Relaxed surfaces of Sn3Se (Pmm2)

Miller indices refer to the conventional cell with roughly a = 4.3 Å, b = 6.0 Å, c = 4.4 Å. A slab's termination, or an adsorbate's site, needn't be the most stable one. Unless it was free, the lattice is the bulk crystal's, which may come from another functional.

A (010) slab (4 Se and 12 Sn atoms), relaxed in RPBE with the first 8 atoms held:
16
Lattice="4.3658 4.4335 0 -4.3658 4.4335 0 0 0 23.5093" pbc="T T F"
Sn 0 3.957 5.918
Sn 0 8.39 5.918
Se -2.183 6.576 6.115
Se 2.183 6.576 6.115
Sn 0 4.414 8.966
Sn -2.183 6.582 8.966
Sn 2.183 6.582 8.966
Sn 0 8.848 8.966
Se -2.324 6.465 12.048
Se 2.324 6.465 12.048
Sn 0 0.026 12.119
Sn 0 4.018 12.117
Sn -2.208 6.493 14.837
Sn 2.208 6.493 14.837
Sn 0 4.313 15.314
Sn 0 8.66 15.31

A (010) slab with O added as an adsorbate (1 O, 4 Se and 12 Sn atoms), relaxed in RPBE with the first 8 atoms held:
17
Lattice="4.3658 4.4335 0 -4.3658 4.4335 0 0 0 23.5093" pbc="T T F"
Sn 0 3.957 5.918
Sn 0 8.39 5.918
Se -2.183 6.576 6.115
Se 2.183 6.576 6.115
Sn 0 4.414 8.966
Sn -2.183 6.582 8.966
Sn 2.183 6.582 8.966
Sn 0 8.848 8.966
Sn 0 4.75 11.839
Se -2.058 6.402 12.323
Se 2.058 6.402 12.323
Sn 0 8.86 12.429
O 0 3.627 13.483
Sn -2.007 6.483 15.119
Sn 2.007 6.483 15.119
Sn 0 4.108 15.492
Sn 0 8.837 15.752
